Relaxed surfaces of Hf5B8Ge2 (P-6m2)

Miller indices refer to the conventional cell with roughly a = 3.1 Å, c = 20.5 Å. A slab's termination, or an adsorbate's site, needn't be the most stable one. Unless it was free, the lattice is the bulk crystal's, which may come from another functional.

A (0001) slab (8 B, 2 Ge and 5 Hf atoms), relaxed in PBEsol:
15
Lattice="3.1275 0 0 -1.5638 2.7085 0 0 0 33.0031" pbc="T T F"
Ge 0 1.806 7.315
Hf 0 0 9.651
B 1.564 0.903 11.314
B 0 1.806 11.327
Hf 0 0 13.05
B 1.564 0.903 14.776
B 0 1.806 14.778
Hf 0 0 16.502
B 1.564 0.903 18.227
B 0 1.806 18.225
Hf 0 0 19.953
B 1.564 0.903 21.69
B 0 1.806 21.676
Hf 0 0 23.352
Ge 0 1.806 25.688
